Relaxed point defects in AlIrCl6 (R3)

Each is one defect in a periodic cell, named by the atoms that it adds and removes. Nearby atoms may have rearranged, and its site needn't be the most stable one. Unless it was free, the lattice is the bulk crystal's, which may come from another functional.

Cl in place of one Ir atom (Al6Cl37Ir5, charge -4), loosely relaxed in r2SCAN+rVV10:
48
Lattice="-2.9762 -8.5915 5.7369 -8.9286 1.7183 5.7369 -8.9286 -1.7183 -5.7369" pbc="T T T"
Cl -10.117 -3.386 -4.009
Cl -13.797 -3.388 -1.419
Cl -10.838 -1.772 -1.294
Cl -5.389 -1.595 -1.3
Cl -10.972 -5.265 -1.232
Cl -8.005 -3.373 -1.243
Al -15.036 -1.829 -0.098
Ir -11.903 -3.446 -0.044
Ir -5.999 -3.406 -0.026
Al -8.939 -1.689 0.027
Al -11.911 -6.919 0.127
Cl -3.928 -3.264 1.1
Cl -12.998 -1.751 1.087
Cl -12.797 -5.133 1.322
Cl -15.791 -3.288 1.335
Cl -7.064 -1.825 1.347
Cl -15.713 -0.047 1.311
Cl -9.814 0.038 1.274
Cl -6.698 -5.225 1.378
Cl -10.011 -3.281 1.363
Cl -12.981 -8.371 1.542
Cl -9.968 -6.963 1.455
Cl -4.014 0.203 1.552
Cl -11.691 -1.101 3.633
Cl -7.698 -3.964 4.068
Cl -7.652 0.079 4.158
Cl -7.709 -7.119 4.347
Cl -11.085 -8.605 4.381
Cl -16.904 -8.481 4.411
Cl -13.854 -6.648 4.36
Cl -4.763 -5.352 4.449
Cl -14.02 -3.41 4.383
Cl -16.78 -5.176 4.522
Cl -10.757 -5.143 4.516
Cl -4.919 -8.679 4.724
Cl -19.833 -6.857 4.657
Cl -9.55 -2.121 5.279
Al -11.102 -0.55 5.64
Ir -11.872 -6.842 5.7
Al -14.827 -5.114 5.749
Ir -17.81 -6.866 5.818
Ir -5.962 -6.907 5.847
Al -8.949 -4.321 5.807
Cl -9.943 -6.964 6.937
Cl -15.805 -6.788 7.047
Cl -7.076 -5.172 6.974
Cl -12.905 -5.218 7.052
Cl -9.852 -3.864 7.715

Cl in place of one Ir atom (Al6Cl37Ir5, charge -3, atomic moments summing to 0.9 μB), loosely relaxed in r2SCAN+rVV10:
48
Lattice="-2.9762 -8.5915 5.7369 -8.9286 1.7183 5.7369 -8.9286 -1.7183 -5.7369" pbc="T T T"
Cl -9.958 -3.485 -3.91
Cl -13.781 -3.381 -1.402
Cl -5.687 -1.605 -1.315
Cl -10.953 -5.215 -1.225
Cl -10.894 -1.765 -1.219
Cl -8.119 -3.448 -1.09
Al -15.039 -1.845 -0.091
Ir -11.93 -3.459 0.013
Al -11.816 -6.889 0.085
Ir -6.075 -3.395 0.057
Al -2.322 -1.911 0.113
Al -9.041 -1.726 0.145
Cl -3.737 -0.179 1.128
Cl -3.998 -3.306 1.202
Cl -13.023 -1.802 1.18
Cl -15.722 -0.012 1.243
Cl -15.874 -3.299 1.266
Cl -12.825 -8.468 1.434
Cl -9.901 -6.957 1.411
Cl -12.785 -5.19 1.352
Cl -9.845 0.05 1.374
Cl -6.691 -5.21 1.458
Cl -10.099 -3.269 1.499
Cl -7.141 -1.849 1.454
Cl -12.235 -0.623 3.838
Cl -7.575 0.093 4.095
Cl -7.85 -3.802 4.291
Cl -11.191 -8.668 4.435
Cl -16.806 -8.503 4.436
Cl -7.693 -6.983 4.409
Cl -13.83 -6.67 4.42
Cl -10.753 -5.311 4.398
Cl -14.052 -3.36 4.436
Cl -19.69 -6.73 4.493
Cl -4.742 -5.27 4.482
Cl -16.717 -5.162 4.494
Cl -4.536 -8.585 4.623
Cl -10.061 -1.754 4.846
Ir -11.872 -6.867 5.729
Ir -5.782 -6.963 5.757
Ir -17.748 -6.85 5.772
Al -14.807 -5.088 5.783
Al -8.802 -5.092 5.752
Cl -9.864 -6.959 6.905
Cl -12.846 -5.172 7.03
Cl -15.789 -6.757 7.081
Cl -6.925 -5.418 7.074
Cl -9.648 -3.773 7.256

Al in place of one Cl atom (Al7Cl35Ir6, charge +2), loosely relaxed in r2SCAN+rVV10:
48
Lattice="-2.9762 -8.5915 5.7369 -8.9286 1.7183 5.7369 -8.9286 -1.7183 -5.7369" pbc="T T T"
Cl -11.019 -5.199 -1.36
Cl -10.833 -1.901 -1.278
Cl -7.893 -3.42 -1.233
Cl -4.89 -1.761 -1.209
Al -11.555 -6.982 -0.172
Al -14.883 -1.565 -0.055
Ir -12.13 -3.646 0.045
Al -9.007 -1.828 0.048
Ir -5.939 -3.45 0.066
Al -2.974 -1.674 0.074
Al -14.1 -4.973 0.519
Cl -12.732 -8.303 1.271
Cl -9.858 -6.912 1.281
Cl -15.844 -3.441 1.291
Cl -13.061 -1.887 1.283
Cl -1.002 -1.832 1.345
Cl -15.742 0.009 1.323
Cl -15.444 -6.637 1.42
Cl -6.778 -5.209 1.378
Cl -10.183 -3.477 1.377
Cl -3.99 -3.278 1.391
Cl -7.098 -1.9 1.393
Cl -9.796 -0.067 1.374
Cl -3.699 0.117 1.423
Cl -19.686 -6.851 4.264
Cl -10.966 -5.342 4.274
Cl -5.058 -1.653 4.325
Cl -16.89 -8.6 4.365
Cl -16.711 -5.245 4.415
Cl -8.081 -3.499 4.401
Cl -7.87 -0.062 4.449
Cl -11.031 -8.709 4.465
Cl -5.08 -8.528 4.487
Cl -13.848 -6.838 4.477
Cl -7.808 -6.703 4.543
Cl -4.848 -5.052 4.517
Cl -13.935 -3.458 4.478
Cl -10.859 -1.554 4.452
Al -9.18 -5.186 5.556
Ir -17.773 -6.88 5.703
Ir -8.924 -1.742 5.724
Ir -11.902 -6.958 5.752
Ir -5.819 -6.755 5.82
Al -14.817 -5.163 5.786
Cl -9.89 -6.779 7.024
Cl -9.786 -3.52 6.992
Cl -15.897 -6.789 7.081
Cl -12.918 -5.296 7.088

Al in place of one Cl atom (Al7Cl35Ir6, charge +4), loosely relaxed in r2SCAN+rVV10:
48
Lattice="-2.9762 -8.5915 5.7369 -8.9286 1.7183 5.7369 -8.9286 -1.7183 -5.7369" pbc="T T T"
Cl -11.023 -1.826 -1.483
Cl -11.119 -5.203 -1.389
Cl -13.929 -3.345 -1.366
Cl -7.995 -3.099 -1.276
Cl -5.095 -1.577 -1.278
Al -11.913 -6.893 -0.058
Ir -12.027 -3.495 -0.051
Ir -6.01 -3.366 -0.01
Al -9.451 -2.002 0.011
Al -2.695 -1.912 -0.02
Al -14.917 -1.687 -0.02
Al -5.713 0.033 0.252
Cl -9.851 -0.074 1.074
Cl -12.886 -5.213 1.24
Cl -4.005 -3.303 1.209
Cl -12.979 -8.488 1.298
Cl -10.043 -6.984 1.299
Cl -6.819 -5.108 1.303
Cl -15.946 -3.333 1.285
Cl -13.02 -1.836 1.29
Cl -6.917 -1.595 1.286
Cl -15.788 -0.002 1.297
Cl -10.099 -3.504 1.407
Cl -0.991 -1.856 1.382
Cl -3.896 0.046 1.486
Cl -13.828 -6.651 4.298
Cl -4.942 -5.357 4.346
Cl -8.01 -3.414 4.289
Cl -10.869 -1.675 4.281
Cl -17.014 -8.603 4.378
Cl -19.843 -6.798 4.383
Cl -16.863 -5.214 4.363
Cl -10.81 -5.21 4.408
Cl -14.103 -3.365 4.398
Cl -7.906 -0.079 4.386
Cl -5.095 -8.696 4.497
Cl -8 -6.952 4.453
Ir -11.951 -6.807 5.616
Ir -17.898 -6.87 5.693
Ir -5.959 -6.895 5.743
Al -15.006 -5.126 5.655
Al -8.903 -4.885 5.694
Ir -8.916 -1.725 5.69
Cl -9.98 -6.933 6.985
Cl -15.938 -6.736 6.994
Cl -12.982 -5.363 7.012
Cl -7.053 -5.211 6.967
Cl -9.843 -3.44 7.073

Al in place of one Cl atom (Al7Cl35Ir6, charge +1, atomic moments summing to 0.7 μB), loosely relaxed in r2SCAN+rVV10:
48
Lattice="-2.9762 -8.5915 5.7369 -8.9286 1.7183 5.7369 -8.9286 -1.7183 -5.7369" pbc="T T T"
Cl -10.798 -1.849 -1.358
Cl -11.092 -5.185 -1.276
Cl -7.893 -3.389 -1.316
Cl -13.924 -3.332 -1.298
Cl -4.867 -1.782 -1.301
Al -11.733 -7.041 -0.228
Ir -5.937 -3.445 -0.021
Al -8.999 -1.791 -0.025
Al -2.964 -1.701 0.026
Al -14.873 -1.647 -0.048
Ir -12.091 -3.578 0.161
Cl -9.978 -6.942 1.236
Cl -12.868 -8.327 1.297
Cl -6.791 -5.197 1.293
Cl -4.003 -3.313 1.322
Cl -7.057 -1.881 1.306
Cl -13.011 -1.765 1.342
Cl -1.033 -1.837 1.335
Cl -15.762 0.006 1.288
Cl -9.783 -0.046 1.313
Cl -3.801 0.021 1.347
Cl -10.068 -3.394 1.373
Cl -15.882 -3.337 1.368
Al -13.611 -4.747 1.58
Cl -19.72 -6.886 4.262
Cl -10.985 -8.663 4.425
Cl -16.9 -8.613 4.385
Cl -13.826 -6.809 4.412
Cl -7.837 -6.757 4.426
Cl -16.734 -5.255 4.381
Cl -10.83 -5.294 4.356
Cl -13.932 -3.482 4.394
Cl -8.049 -3.472 4.398
Cl -10.84 -1.581 4.424
Cl -7.863 -0.077 4.429
Cl -5.037 -8.58 4.452
Cl -4.851 -5.165 4.477
Ir -17.813 -6.888 5.681
Ir -11.869 -6.92 5.714
Al -14.843 -5.181 5.746
Al -8.943 -5.167 5.687
Ir -8.911 -1.74 5.729
Ir -5.907 -6.836 5.758
Cl -15.913 -6.78 7.043
Cl -9.908 -6.796 7.019
Cl -12.932 -5.273 7.033
Cl -9.815 -3.483 7.016
Cl -6.947 -5.181 7.067

Al in place of one Cl atom (Al7Cl35Ir6, charge +3, atomic moments summing to 0.7 μB), loosely relaxed in r2SCAN+rVV10:
48
Lattice="-2.9762 -8.5915 5.7369 -8.9286 1.7183 5.7369 -8.9286 -1.7183 -5.7369" pbc="T T T"
Cl -11.103 -5.195 -1.36
Cl -10.985 -1.824 -1.39
Cl -5.267 -1.545 -1.356
Cl -13.924 -3.355 -1.329
Cl -8.051 -3.23 -1.288
Ir -6.04 -3.382 -0.055
Al -11.897 -6.913 -0.046
Ir -12.013 -3.503 -0.009
Al -2.849 -1.776 -0.007
Al -14.918 -1.689 -0.012
Al -9.355 -2.017 0.081
Cl -13.006 -8.527 1.25
Cl -4.056 -3.277 1.195
Cl -9.768 -0.118 1.159
Cl -9.997 -6.992 1.283
Cl -12.863 -5.24 1.275
Cl -6.774 -5.165 1.263
Cl -15.998 -3.286 1.3
Cl -13.037 -1.858 1.328
Cl -7.027 -1.677 1.253
Cl -15.792 0.013 1.276
Cl -4.083 0.027 1.271
Cl -10.1 -3.521 1.445
Cl -1.082 -1.76 1.351
Cl -13.612 -6.833 4.309
Cl -8.047 -3.348 4.332
Cl -10.937 -1.583 4.324
Cl -5.175 -8.653 4.411
Cl -16.961 -8.635 4.389
Cl -8.021 -6.857 4.421
Cl -19.785 -6.776 4.371
Cl -16.691 -5.3 4.361
Cl -10.739 -5.264 4.433
Cl -4.912 -5.323 4.359
Cl -14.049 -3.394 4.392
Cl -7.915 -0.037 4.391
Ir -11.7 -7.004 5.63
Ir -17.833 -6.881 5.686
Ir -6.012 -6.877 5.694
Al -14.804 -5.225 5.686
Al -8.912 -4.851 5.742
Ir -8.977 -1.651 5.703
Al -9.177 -8.419 5.766
Cl -15.868 -6.806 6.981
Cl -12.916 -5.359 7.024
Cl -7.025 -5.167 6.963
Cl -9.871 -3.37 7.085
Cl -9.892 -6.796 7.177

Ir in place of one Cl atom (Al6Cl35Ir7, charge +2), loosely relaxed in r2SCAN+rVV10:
48
Lattice="-2.9762 -8.5915 5.7369 -8.9286 1.7183 5.7369 -8.9286 -1.7183 -5.7369" pbc="T T T"
Cl -11.032 -5.115 -1.366
Cl -7.77 -2.608 -1.359
Cl -11.016 -1.636 -1.383
Cl -13.882 -3.343 -1.343
Cl -4.745 -1.716 -1.302
Ir -7.348 -0.511 -0.277
Al -11.893 -6.848 -0.058
Ir -11.95 -3.399 -0.047
Ir -5.892 -3.332 0
Al -2.818 -1.769 0.033
Al -14.928 -1.712 -0.022
Al -9.584 -1.3 0.224
Cl -9.972 -6.926 1.243
Cl -6.887 -5.08 1.192
Cl -12.886 -8.443 1.324
Cl -12.758 -5.135 1.277
Cl -3.952 -3.458 1.265
Cl -15.907 -3.395 1.269
Cl -9.958 -3.224 1.262
Cl -13.026 -1.792 1.295
Cl -15.785 0.028 1.251
Cl -0.983 -1.978 1.363
Cl -3.721 -0.087 1.36
Cl -6.759 -1.784 1.497
Cl -10.186 0.214 1.665
Cl -19.825 -6.74 4.337
Cl -16.813 -5.232 4.293
Cl -8.037 -3.51 4.255
Cl -14.124 -3.314 4.276
Cl -17.046 -8.625 4.352
Cl -7.805 -6.89 4.369
Cl -13.828 -6.793 4.416
Cl -10.773 -5.623 4.391
Cl -4.891 -5.268 4.4
Cl -10.879 -1.7 4.396
Cl -7.905 -0.147 4.408
Cl -4.907 -8.655 4.492
Al -8.806 -5.191 5.544
Ir -17.878 -6.843 5.644
Al -14.942 -5.103 5.61
Ir -5.879 -6.93 5.74
Ir -8.909 -1.838 5.683
Ir -11.986 -7.015 5.876
Cl -9.932 -7.259 6.945
Cl -12.988 -5.112 6.852
Cl -9.801 -3.658 6.93
Cl -15.952 -6.674 6.979
Cl -7.051 -5.33 6.994

Ir in place of one Cl atom (Al6Cl35Ir7, charge -2), loosely relaxed in r2SCAN+rVV10:
48
Lattice="-2.9762 -8.5915 5.7369 -8.9286 1.7183 5.7369 -8.9286 -1.7183 -5.7369" pbc="T T T"
Cl -10.801 -1.751 -1.457
Cl -7.939 -3.337 -1.389
Cl -4.893 -1.763 -1.349
Cl -13.926 -3.424 -1.166
Cl -11.137 -5.222 -1.085
Ir -5.991 -3.426 -0.09
Al -9.041 -1.704 -0.116
Al -2.996 -1.754 -0.004
Al -14.892 -1.741 0.041
Ir -12.05 -3.517 0.228
Al -12.113 -6.62 0.523
Cl -6.855 -5.214 1.162
Cl -9.854 0.045 1.163
Cl -4.064 -3.373 1.269
Cl -9.984 -3.261 1.345
Cl -7.09 -1.83 1.261
Cl -3.894 -0.107 1.334
Cl -15.757 -0.004 1.319
Cl -12.941 -8.682 1.379
Cl -9.908 -7.024 1.363
Cl -15.949 -3.368 1.37
Cl -1.119 -1.871 1.354
Cl -13.041 -1.747 1.398
Ir -12.89 -5.06 2.078
Cl -13.659 -6.451 3.843
Cl -14.019 -3.387 4.241
Cl -10.958 -8.636 4.349
Cl -16.816 -5.28 4.301
Cl -17.016 -8.701 4.369
Cl -5.058 -8.656 4.434
Cl -7.853 -6.784 4.43
Cl -10.668 -5.222 4.392
Cl -10.901 -1.64 4.412
Cl -19.835 -6.775 4.507
Cl -7.996 -3.483 4.494
Cl -7.896 -0.107 4.466
Cl -4.885 -5.271 4.564
Al -14.843 -5.143 5.513
Ir -11.882 -6.85 5.569
Ir -17.838 -6.9 5.687
Ir -5.942 -6.942 5.787
Al -8.902 -5.224 5.818
Ir -8.951 -1.754 5.771
Cl -15.746 -6.821 6.813
Cl -12.973 -5.185 6.834
Cl -9.907 -6.783 7.12
Cl -6.991 -5.305 7.103
Cl -9.816 -3.491 7.1

Ir in place of one Cl atom (Al6Cl35Ir7, charge -4, atomic moments summing to 1.9 μB), loosely relaxed in r2SCAN+rVV10:
48
Lattice="-2.9762 -8.5915 5.7369 -8.9286 1.7183 5.7369 -8.9286 -1.7183 -5.7369" pbc="T T T"
Cl -13.771 -3.481 -1.361
Cl -7.859 -3.232 -1.432
Cl -4.762 -1.857 -1.402
Cl -10.768 -1.875 -1.341
Cl -10.953 -5.294 -1.161
Al -8.606 -1.081 -0.623
Ir -5.955 -3.376 -0.085
Al -14.785 -1.78 -0.135
Ir -11.829 -3.479 0.033
Al -2.854 -1.712 0.069
Al -11.948 -6.967 0.265
Cl -6.994 -1.628 1.074
Cl -9.789 -0.052 1.123
Cl -15.769 -3.397 1.239
Cl -6.946 -5.051 1.256
Cl -4.036 -3.362 1.285
Cl -12.891 -1.787 1.256
Cl -15.661 -0.146 1.273
Cl -3.93 -0.099 1.264
Cl -12.807 -5.123 1.409
Cl -9.99 -3.388 1.438
Cl -1.151 -1.734 1.508
Cl -10.005 -6.787 1.558
Cl -12.623 -8.396 2.001
Ir -10.873 -7.999 3.622
Cl -16.886 -8.851 4.217
Cl -7.985 -3.932 4.235
Cl -7.774 -0.192 4.332
Cl -13.968 -6.651 4.413
Cl -14.032 -3.454 4.417
Cl -4.984 -8.662 4.462
Cl -8.736 -7.253 4.5
Cl -16.826 -5.208 4.467
Cl -10.816 -1.614 4.469
Cl -19.877 -6.822 4.639
Cl -4.818 -5.289 4.623
Cl -11.034 -4.962 4.566
Ir -12.005 -6.752 5.694
Al -8.992 -5.268 5.703
Ir -8.811 -1.781 5.709
Ir -5.941 -6.978 5.757
Ir -17.814 -6.916 5.768
Al -14.939 -5.107 5.809
Cl -7.11 -5.413 7.02
Cl -15.892 -6.745 7.101
Cl -9.686 -3.477 7.095
Cl -10.176 -6.682 7.169
Cl -13.161 -5.127 7.213

Ir in place of one Cl atom (Al6Cl35Ir7, charge +1, atomic moments summing to 0.9 μB), loosely relaxed in r2SCAN+rVV10:
48
Lattice="-2.9762 -8.5915 5.7369 -8.9286 1.7183 5.7369 -8.9286 -1.7183 -5.7369" pbc="T T T"
Cl -11.012 -1.642 -1.351
Cl -11.03 -5.105 -1.349
Cl -13.869 -3.347 -1.32
Cl -7.723 -2.589 -1.337
Cl -4.708 -1.732 -1.321
Ir -7.4 -0.502 -0.237
Al -11.896 -6.84 -0.049
Ir -11.944 -3.39 -0.019
Ir -5.862 -3.35 -0.04
Al -2.827 -1.785 0.024
Al -14.927 -1.719 -0.022
Al -9.555 -1.254 0.251
Cl -9.976 -6.924 1.237
Cl -6.898 -5.073 1.155
Cl -3.9 -3.481 1.233
Cl -15.791 0.019 1.244
Cl -12.882 -8.44 1.333
Cl -12.754 -5.137 1.298
Cl -15.907 -3.403 1.277
Cl -9.955 -3.199 1.281
Cl -0.971 -1.971 1.349
Cl -13.033 -1.784 1.308
Cl -3.712 -0.09 1.358
Cl -6.62 -1.855 1.596
Cl -10.235 0.275 1.635
Cl -14.119 -3.36 4.228
Cl -17.052 -8.629 4.349
Cl -19.844 -6.735 4.333
Cl -16.834 -5.23 4.29
Cl -8.039 -3.546 4.282
Cl -7.805 -6.909 4.384
Cl -13.868 -6.77 4.368
Cl -10.779 -5.596 4.356
Cl -4.898 -5.251 4.414
Cl -10.853 -1.701 4.377
Cl -7.896 -0.168 4.4
Cl -4.893 -8.648 4.501
Ir -17.891 -6.845 5.636
Al -8.846 -5.236 5.559
Al -14.931 -5.086 5.598
Ir -5.876 -6.93 5.747
Ir -8.904 -1.852 5.683
Ir -12.011 -7.001 5.797
Cl -9.992 -7.223 6.936
Cl -13.032 -5.092 6.874
Cl -9.812 -3.66 6.932
Cl -15.971 -6.671 6.962
Cl -7.066 -5.343 7.005

Ir in place of one Cl atom (Al6Cl35Ir7, charge -1, atomic moments summing to 0.9 μB), loosely relaxed in r2SCAN+rVV10:
48
Lattice="-2.9762 -8.5915 5.7369 -8.9286 1.7183 5.7369 -8.9286 -1.7183 -5.7369" pbc="T T T"
Cl -7.939 -3.327 -1.386
Cl -10.819 -1.764 -1.423
Cl -4.895 -1.771 -1.351
Cl -11.082 -5.215 -1.102
Cl -13.921 -3.448 -1.148
Ir -5.993 -3.424 -0.082
Al -9.033 -1.716 -0.111
Al -14.879 -1.749 0.046
Al -3.003 -1.741 0
Ir -12.009 -3.513 0.211
Al -12.012 -6.7 0.429
Cl -6.862 -5.194 1.203
Cl -7.072 -1.812 1.249
Cl -9.828 0.063 1.167
Cl -4.065 -3.365 1.272
Cl -3.905 -0.091 1.331
Cl -15.741 -0.013 1.326
Cl -12.956 -8.678 1.392
Cl -9.858 -7.038 1.384
Cl -15.978 -3.344 1.389
Cl -9.969 -3.261 1.359
Cl -1.121 -1.871 1.353
Cl -13.025 -1.769 1.403
Ir -12.839 -5.15 2.041
Cl -13.679 -6.555 3.983
Cl -10.968 -8.621 4.339
Cl -16.814 -5.281 4.319
Cl -10.744 -5.212 4.303
Cl -14.04 -3.407 4.27
Cl -17.027 -8.697 4.364
Cl -5.065 -8.635 4.444
Cl -7.86 -6.757 4.418
Cl -10.889 -1.623 4.406
Cl -19.843 -6.755 4.546
Cl -8.006 -3.465 4.462
Cl -7.89 -0.103 4.472
Cl -4.881 -5.242 4.586
Ir -11.883 -6.833 5.551
Al -14.887 -5.12 5.576
Ir -17.826 -6.911 5.699
Ir -5.949 -6.924 5.794
Al -8.887 -5.177 5.751
Ir -8.958 -1.747 5.761
Cl -15.749 -6.83 6.841
Cl -12.965 -5.185 6.848
Cl -9.993 -6.773 7.003
Cl -9.844 -3.507 7.048
Cl -7.024 -5.298 7.114
